Relaxed crystal structures

HfTi2O6 (C2/m), relaxed in r2SCAN:
{"group": "C2/m", "cell": {"a": 9.82, "b": 3.62, "c": 6.622, "beta": 118.87}, "sites": [["Hf", "2a", 0, 0, 0], ["Ti", "4i", 0.1776, 0, 0.6227], ["O", "4i", 0.0218, 0, 0.7042], ["O", "4i", 0.2766, 0, 0.3973], ["O", "4i", 0.3588, 0, 0.9083]]}

GdHf3Ti7TaO24 (Pm), relaxed in r2SCAN:
{"group": "Pm", "cell": {"a": 9.775, "b": 7.351, "c": 6.704, "beta": 117.47}, "sites": [["Gd", "1a", -0.0366, 0, -0.0193], ["Hf", "1b", -0.0074, 0.5, -0.0027], ["Hf", "2c", 0.5394, 0.2505, 0.039], ["Ta", "1a", 0.1891, 0, 0.6315], ["Ti", "1b", 0.1926, 0.5, 0.6437], ["Ti", "1a", 0.8267, 0, 0.3959], ["Ti", "1b", 0.8314, 0.5, 0.3879], ["Ti", "2c", 0.6627, 0.2559, 0.6153], ["Ti", "2c", 0.3118, 0.2548, 0.3655], ["O", "1a", 0.0216, 0, 0.701], ["O", "1b", 0.0127, 0.5, 0.6958], ["O", "1a", 0.9793, 0, 0.3177], ["O", "1b", 0.9782, 0.5, 0.2957], ["O", "2c", 0.517, 0.2451, 0.7112], ["O", "2c", 0.4719, 0.241, 0.2894], ["O", "1a", 0.2809, 0, 0.4061], ["O", "1b", 0.3051, 0.5, 0.4405], ["O", "1a", 0.7246, 0, 0.6126], ["O", "1b", 0.6867, 0.5, 0.5498], ["O", "2c", 0.7637, 0.2494, 0.3717], ["O", "2c", 0.2008, 0.2536, 0.5751], ["O", "1a", 0.37, 0, 0.9083], ["O", "1b", 0.3641, 0.5, 0.9074], ["O", "1a", 0.657, 0, 0.0932], ["O", "1b", 0.6513, 0.5, 0.0921], ["O", "2c", 0.8372, 0.2817, 0.888], ["O", "2c", 0.1402, 0.2724, 0.0996]]}

HfTi2O6 (Pm), no spin, relaxed in r2SCAN:
{"group": "Pm", "cell": {"a": 9.833, "b": 7.222, "c": 6.627, "beta": 118.95}, "sites": [["Hf", "1a", -0.0366, 0, -0.0193], ["Hf", "1b", 0.028, 0.5, 0.0662], ["Hf", "2c", 0.5315, 0.2491, 0.0627], ["Ti", "1a", 0.1951, 0, 0.664], ["Ti", "1b", 0.1814, 0.5, 0.669], ["Ti", "1a", 0.8387, 0, 0.4039], ["Ti", "1b", 0.8272, 0.5, 0.4181], ["Ti", "2c", 0.6695, 0.2563, 0.6532], ["Ti", "2c", 0.3153, 0.2438, 0.3978], ["O", "1a", 0.0202, 0, 0.7164], ["O", "1b", 0.0205, 0.5, 0.7432], ["O", "1a", 0.9771, 0, 0.3037], ["O", "1b", 0.9756, 0.5, 0.3314], ["O", "2c", 0.5186, 0.2653, 0.737], ["O", "2c", 0.476, 0.2369, 0.3248], ["O", "1a", 0.3073, 0, 0.4753], ["O", "1b", 0.2561, 0.5, 0.3734], ["O", "1a", 0.7368, 0, 0.671], ["O", "1b", 0.6951, 0.5, 0.585], ["O", "2c", 0.7652, 0.2443, 0.4045], ["O", "2c", 0.2066, 0.2545, 0.6041], ["O", "1a", 0.3685, 0, 0.9382], ["O", "1b", 0.3641, 0.5, 0.9401], ["O", "1a", 0.6529, 0, 0.1051], ["O", "1b", 0.6505, 0.5, 0.1218], ["O", "2c", 0.8565, 0.2763, 0.9276], ["O", "2c", 0.1376, 0.2216, 0.1188]]}

GdHf3Ti8O23F (P1), relaxed in r2SCAN:
{"group": "P1", "cell": {"a": 9.858, "b": 7.276, "c": 6.737, "alpha": 89.83, "beta": 119.24, "gamma": 89.98}, "sites": [["Gd", "1a", 0.9749, -0.0011, 0.9928], ["Hf", "1a", 0.0307, 0.498, 0.044], ["Hf", "1a", 0.4666, 0.2549, 0.9504], ["Hf", "1a", 0.528, 0.7464, 0.0371], ["Ti", "1a", 0.1903, 0.9933, 0.6115], ["Ti", "1a", 0.168, 0.506, 0.6332], ["Ti", "1a", 0.8119, 0.0084, 0.3703], ["Ti", "1a", 0.8151, 0.4927, 0.3726], ["Ti", "1a", 0.6866, 0.2602, 0.6289], ["Ti", "1a", 0.6729, 0.7422, 0.6346], ["Ti", "1a", 0.3325, 0.2479, 0.357], ["Ti", "1a", 0.3197, 0.7476, 0.3777], ["F", "1a", 0.0328, 0.9634, 0.7083], ["O", "1a", 0.0204, 0.5186, 0.7182], ["O", "1a", 0.9782, 0.0206, 0.3232], ["O", "1a", 0.9824, 0.485, 0.3144], ["O", "1a", 0.5162, 0.2542, 0.6823], ["O", "1a", 0.522, 0.7446, 0.7185], ["O", "1a", 0.4762, 0.238, 0.2682], ["O", "1a", 0.4746, 0.765, 0.3018], ["O", "1a", 0.2857, 0.0068, 0.4183], ["O", "1a", 0.2714, 0.491, 0.3817], ["O", "1a", 0.7362, -0.0071, 0.6244], ["O", "1a", 0.6856, 0.5041, 0.5396], ["O", "1a", 0.2353, 0.2536, 0.6612], ["O", "1a", 0.7557, 0.7513, 0.3438], ["O", "1a", 0.8125, 0.249, 0.4617], ["O", "1a", 0.1964, 0.746, 0.5568], ["O", "1a", 0.3646, 0.9719, 0.8942], ["O", "1a", 0.3612, 0.5294, 0.9059], ["O", "1a", 0.6447, 0.0334, 0.0917], ["O", "1a", 0.6421, 0.4674, 0.0947], ["O", "1a", 0.8498, 0.2926, 0.9036], ["O", "1a", 0.8482, 0.7054, 0.9062], ["O", "1a", 0.1472, 0.2482, 0.082], ["O", "1a", 0.146, 0.7502, 0.1016]]}

GdHf3Ti8O23F (P1), relaxed in r2SCANh:
{"group": "P1", "cell": {"a": 9.827, "b": 7.269, "c": 6.722, "alpha": 89.85, "beta": 119.16, "gamma": 89.97}, "sites": [["Gd", "1a", 0.9761, -0.001, 0.9941], ["Hf", "1a", 0.0296, 0.4981, 0.042], ["Hf", "1a", 0.4671, 0.255, 0.9515], ["Hf", "1a", 0.5278, 0.7462, 0.0371], ["Ti", "1a", 0.1903, 0.9938, 0.6115], ["Ti", "1a", 0.1684, 0.5061, 0.6316], ["Ti", "1a", 0.8119, 0.0079, 0.3712], ["Ti", "1a", 0.8157, 0.4927, 0.3739], ["Ti", "1a", 0.6866, 0.2598, 0.6284], ["Ti", "1a", 0.6731, 0.7423, 0.6341], ["Ti", "1a", 0.3325, 0.2483, 0.3586], ["Ti", "1a", 0.3197, 0.7473, 0.3784], ["F", "1a", 0.0326, 0.963, 0.7082], ["O", "1a", 0.0196, 0.5183, 0.7156], ["O", "1a", 0.9784, 0.021, 0.3242], ["O", "1a", 0.9822, 0.4847, 0.3137], ["O", "1a", 0.5165, 0.2533, 0.683], ["O", "1a", 0.522, 0.7449, 0.718], ["O", "1a", 0.4767, 0.2384, 0.2702], ["O", "1a", 0.475, 0.7647, 0.3029], ["O", "1a", 0.2847, 0.0067, 0.417], ["O", "1a", 0.2724, 0.4911, 0.3851], ["O", "1a", 0.7365, -0.0071, 0.6243], ["O", "1a", 0.6864, 0.504, 0.541], ["O", "1a", 0.2353, 0.2535, 0.6602], ["O", "1a", 0.7564, 0.751, 0.3456], ["O", "1a", 0.8118, 0.2488, 0.4607], ["O", "1a", 0.1964, 0.7464, 0.5568], ["O", "1a", 0.3639, 0.9722, 0.8938], ["O", "1a", 0.3605, 0.529, 0.9051], ["O", "1a", 0.6448, 0.0322, 0.093], ["O", "1a", 0.6422, 0.4681, 0.096], ["O", "1a", 0.8497, 0.2916, 0.9028], ["O", "1a", 0.848, 0.7064, 0.9059], ["O", "1a", 0.1482, 0.2494, 0.0827], ["O", "1a", 0.1468, 0.749, 0.102]]}

GdHf3Ti7AsO24 (P1), relaxed in r2SCAN:
{"group": "P1", "cell": {"a": 9.776, "b": 7.253, "c": 6.719, "alpha": 89.96, "beta": 119.12, "gamma": 90.12}, "sites": [["Gd", "1a", 0.9835, 0.9981, 0.9808], ["Hf", "1a", 0.0285, 0.4982, 0.0433], ["Hf", "1a", 0.466, 0.2485, 0.9558], ["Hf", "1a", 0.5296, 0.75, 0.0382], ["As", "1a", 0.1774, 0.9941, 0.6082], ["Ti", "1a", 0.166, 0.5079, 0.6324], ["Ti", "1a", 0.825, 0.0064, 0.3877], ["Ti", "1a", 0.8132, 0.4935, 0.3705], ["Ti", "1a", 0.6852, 0.2582, 0.6273], ["Ti", "1a", 0.6738, 0.7417, 0.6352], ["Ti", "1a", 0.3317, 0.2496, 0.3695], ["Ti", "1a", 0.3207, 0.7484, 0.3832], ["O", "1a", 0.0375, 0.9776, 0.6977], ["O", "1a", 0.0164, 0.5169, 0.7145], ["O", "1a", 0.9934, 0.0273, 0.3258], ["O", "1a", 0.9801, 0.4816, 0.3114], ["O", "1a", 0.5179, 0.252, 0.6908], ["O", "1a", 0.521, 0.7454, 0.7181], ["O", "1a", 0.4747, 0.2354, 0.2753], ["O", "1a", 0.4742, 0.7698, 0.3015], ["O", "1a", 0.2828, 0.0065, 0.4313], ["O", "1a", 0.2741, 0.4943, 0.4017], ["O", "1a", 0.7397, 0.9921, 0.6245], ["O", "1a", 0.6828, 0.5039, 0.5394], ["O", "1a", 0.2279, 0.2429, 0.656], ["O", "1a", 0.7591, 0.7515, 0.3473], ["O", "1a", 0.8055, 0.2491, 0.4511], ["O", "1a", 0.186, 0.7544, 0.5518], ["O", "1a", 0.356, 0.9733, 0.8773], ["O", "1a", 0.3567, 0.5247, 0.9012], ["O", "1a", 0.6428, 0.0274, 0.1012], ["O", "1a", 0.6382, 0.4719, 0.0927], ["O", "1a", 0.8509, 0.2909, 0.9007], ["O", "1a", 0.8485, 0.7065, 0.9082], ["O", "1a", 0.152, 0.2542, 0.0895], ["O", "1a", 0.1505, 0.7456, 0.1026]]}

MnHf3Ti7WO24 (P1), relaxed in r2SCAN:
{"group": "P1", "cell": {"a": 9.803, "b": 7.263, "c": 6.681, "alpha": 89.7, "beta": 118.64, "gamma": 90.03}, "sites": [["Mn", "1a", 1.0011, 1.0099, 1.0078], ["Hf", "1a", 0.0295, 0.5006, 0.0467], ["Hf", "1a", 0.4706, 0.2573, 0.9527], ["Hf", "1a", 0.5336, 0.7432, 0.0355], ["W", "1a", 0.1686, 0.9921, 0.6161], ["Ti", "1a", 0.1653, 0.5025, 0.6309], ["Ti", "1a", 0.8105, 0.0064, 0.3691], ["Ti", "1a", 0.8136, 0.4915, 0.3755], ["Ti", "1a", 0.6934, 0.2521, 0.6378], ["Ti", "1a", 0.6786, 0.7421, 0.6433], ["Ti", "1a", 0.332, 0.2486, 0.3562], ["Ti", "1a", 0.32, 0.7523, 0.3705], ["O", "1a", 0.0266, 0.9775, 0.7117], ["O", "1a", 0.0193, 0.5178, 0.7189], ["O", "1a", 0.9849, 0.0244, 0.3126], ["O", "1a", 0.9834, 0.4803, 0.3182], ["O", "1a", 0.5174, 0.2554, 0.6843], ["O", "1a", 0.5181, 0.7466, 0.7136], ["O", "1a", 0.4745, 0.2402, 0.2635], ["O", "1a", 0.4719, 0.7577, 0.2907], ["O", "1a", 0.2894, 0.0079, 0.4299], ["O", "1a", 0.2692, 0.4944, 0.3851], ["O", "1a", 0.7207, 0.9901, 0.5937], ["O", "1a", 0.6896, 0.5021, 0.5433], ["O", "1a", 0.2305, 0.2478, 0.6623], ["O", "1a", 0.7606, 0.7493, 0.338], ["O", "1a", 0.8121, 0.2474, 0.4551], ["O", "1a", 0.1857, 0.7496, 0.554], ["O", "1a", 0.3563, 0.9668, 0.889], ["O", "1a", 0.3587, 0.5287, 0.8941], ["O", "1a", 0.639, 0.03, 0.0913], ["O", "1a", 0.6403, 0.468, 0.0927], ["O", "1a", 0.8553, 0.2825, 0.9072], ["O", "1a", 0.8455, 0.7029, 0.9112], ["O", "1a", 0.1488, 0.2486, 0.0864], ["O", "1a", 0.1412, 0.7584, 0.1035]]}

GdHf3Ti7PO24 (P1), relaxed in r2SCAN:
{"group": "P1", "cell": {"a": 9.688, "b": 7.212, "c": 6.679, "alpha": 90.09, "beta": 118.88, "gamma": 90.12}, "sites": [["Gd", "1a", 0.9885, 0.9986, 0.9784], ["Hf", "1a", 0.0284, 0.4989, 0.04], ["Hf", "1a", 0.4594, 0.2439, 0.9553], ["Hf", "1a", 0.5282, 0.7515, 0.0377], ["P", "1a", 0.1787, 0.9933, 0.6067], ["Ti", "1a", 0.1651, 0.5101, 0.6289], ["Ti", "1a", 0.8319, 0.0061, 0.3882], ["Ti", "1a", 0.8114, 0.4933, 0.3668], ["Ti", "1a", 0.6848, 0.2553, 0.6268], ["Ti", "1a", 0.675, 0.7418, 0.6338], ["Ti", "1a", 0.3306, 0.2488, 0.3792], ["Ti", "1a", 0.3213, 0.751, 0.3899], ["O", "1a", 0.052, 0.984, 0.6986], ["O", "1a", 0.0134, 0.5177, 0.7109], ["O", "1a", 0.0063, 0.0236, 0.3362], ["O", "1a", 0.9794, 0.4837, 0.308], ["O", "1a", 0.519, 0.2503, 0.6965], ["O", "1a", 0.5207, 0.7457, 0.718], ["O", "1a", 0.4748, 0.2303, 0.2814], ["O", "1a", 0.4738, 0.7751, 0.3024], ["O", "1a", 0.2815, 0.0056, 0.4449], ["O", "1a", 0.2755, 0.4963, 0.4111], ["O", "1a", 0.7454, 0.9917, 0.6262], ["O", "1a", 0.6809, 0.5024, 0.5383], ["O", "1a", 0.2212, 0.2334, 0.6463], ["O", "1a", 0.7607, 0.7521, 0.3501], ["O", "1a", 0.8074, 0.2478, 0.4492], ["O", "1a", 0.1826, 0.7649, 0.5582], ["O", "1a", 0.3463, 0.9733, 0.8602], ["O", "1a", 0.3524, 0.5212, 0.9012], ["O", "1a", 0.6415, 0.0252, 0.1016], ["O", "1a", 0.6346, 0.4734, 0.0908], ["O", "1a", 0.8517, 0.2894, 0.9012], ["O", "1a", 0.849, 0.7079, 0.909], ["O", "1a", 0.1555, 0.255, 0.0929], ["O", "1a", 0.1531, 0.7458, 0.1049]]}

GdHf3Ti8O23Cl (P1), relaxed in r2SCAN:
{"group": "P1", "cell": {"a": 9.988, "b": 7.242, "c": 6.949, "alpha": 89.86, "beta": 119.69, "gamma": 90.4}, "sites": [["Gd", "1a", 1.0206, 1.0022, 1.0201], ["Hf", "1a", -0.0232, 0.504, -0.0866], ["Hf", "1a", 0.4708, 0.2354, 0.9604], ["Hf", "1a", 0.5274, 0.7625, 0.0491], ["Ti", "1a", 0.1696, 0.9954, 0.6157], ["Ti", "1a", 0.2033, 0.5113, 0.6452], ["Ti", "1a", 0.8264, 0.0056, 0.3863], ["Ti", "1a", 0.7938, 0.4946, 0.3768], ["Ti", "1a", 0.6754, 0.2365, 0.6187], ["Ti", "1a", 0.6631, 0.7534, 0.6437], ["Ti", "1a", 0.3277, 0.259, 0.3523], ["Ti", "1a", 0.3118, 0.742, 0.3702], ["O", "1a", 0.0218, 0.9751, 0.692], ["O", "1a", 0.02, 0.5273, 0.6668], ["O", "1a", 0.9763, 0.0218, 0.3127], ["Cl", "1a", 0.978, 0.442, 0.2698], ["O", "1a", 0.525, 0.2346, 0.6979], ["O", "1a", 0.5323, 0.759, 0.7476], ["O", "1a", 0.479, 0.2519, 0.2799], ["O", "1a", 0.4817, 0.7455, 0.3231], ["O", "1a", 0.2659, 0.0117, 0.3673], ["O", "1a", 0.3149, 0.4934, 0.4651], ["O", "1a", 0.7095, 0.9878, 0.5856], ["O", "1a", 0.7227, 0.5074, 0.5946], ["O", "1a", 0.245, 0.2471, 0.6723], ["O", "1a", 0.7563, 0.7516, 0.3326], ["O", "1a", 0.8016, 0.2469, 0.4499], ["O", "1a", 0.1984, 0.7542, 0.5458], ["O", "1a", 0.3563, 0.9664, 0.9024], ["O", "1a", 0.3617, 0.538, 0.9155], ["O", "1a", 0.6375, 0.0321, 0.1079], ["O", "1a", 0.6327, 0.4662, 0.1024], ["O", "1a", 0.8573, 0.2547, 0.8763], ["O", "1a", 0.8567, 0.7395, 0.9001], ["O", "1a", 0.1574, 0.2983, 0.083], ["O", "1a", 0.152, 0.7053, 0.1009]]}

GdHf3Ti8O23Cl (P1), relaxed in r2SCAN:
{"group": "P1", "cell": {"a": 9.911, "b": 7.32, "c": 6.738, "alpha": 89.19, "beta": 118.7, "gamma": 90.03}, "sites": [["Gd", "1a", 0.9883, 0.9876, -0.0199], ["Hf", "1a", 0.0476, 0.5179, 0.0545], ["Hf", "1a", 0.4641, 0.2479, 0.9422], ["Hf", "1a", 0.5306, 0.7578, 0.0429], ["Ti", "1a", 0.177, 0.9906, 0.6156], ["Ti", "1a", 0.1717, 0.5067, 0.6365], ["Ti", "1a", 0.8277, 0.0028, 0.3796], ["Ti", "1a", 0.8155, 0.4964, 0.3709], ["Ti", "1a", 0.6507, 0.2493, 0.5561], ["Ti", "1a", 0.677, 0.742, 0.6317], ["Ti", "1a", 0.3176, 0.2479, 0.3668], ["Ti", "1a", 0.3287, 0.7547, 0.3943], ["O", "1a", 0.0231, 0.9756, 0.6846], ["O", "1a", 0.0242, 0.5109, 0.7241], ["O", "1a", 0.9783, 0.0075, 0.3035], ["O", "1a", 0.9848, 0.5059, 0.3174], ["O", "1a", 0.5108, 0.2518, 0.6737], ["O", "1a", 0.5281, 0.7464, 0.722], ["O", "1a", 0.4682, 0.2382, 0.2687], ["O", "1a", 0.4795, 0.7616, 0.3077], ["O", "1a", 0.2831, 0.0042, 0.4098], ["O", "1a", 0.2707, 0.4985, 0.3829], ["O", "1a", 0.727, 0.9951, 0.6161], ["O", "1a", 0.6868, 0.4974, 0.5429], ["O", "1a", 0.2362, 0.2529, 0.637], ["O", "1a", 0.7579, 0.7521, 0.3547], ["O", "1a", 0.8061, 0.2481, 0.4458], ["O", "1a", 0.2066, 0.7471, 0.5698], ["O", "1a", 0.3623, 0.9787, 0.8948], ["O", "1a", 0.36, 0.519, 0.9037], ["O", "1a", 0.64, 0.0275, 0.1016], ["O", "1a", 0.6389, 0.4783, 0.1016], ["Cl", "1a", 0.8245, 0.2907, 0.9475], ["O", "1a", 0.8578, 0.7077, 0.8964], ["O", "1a", 0.1442, 0.2577, 0.0873], ["O", "1a", 0.1611, 0.7551, 0.1037]]}
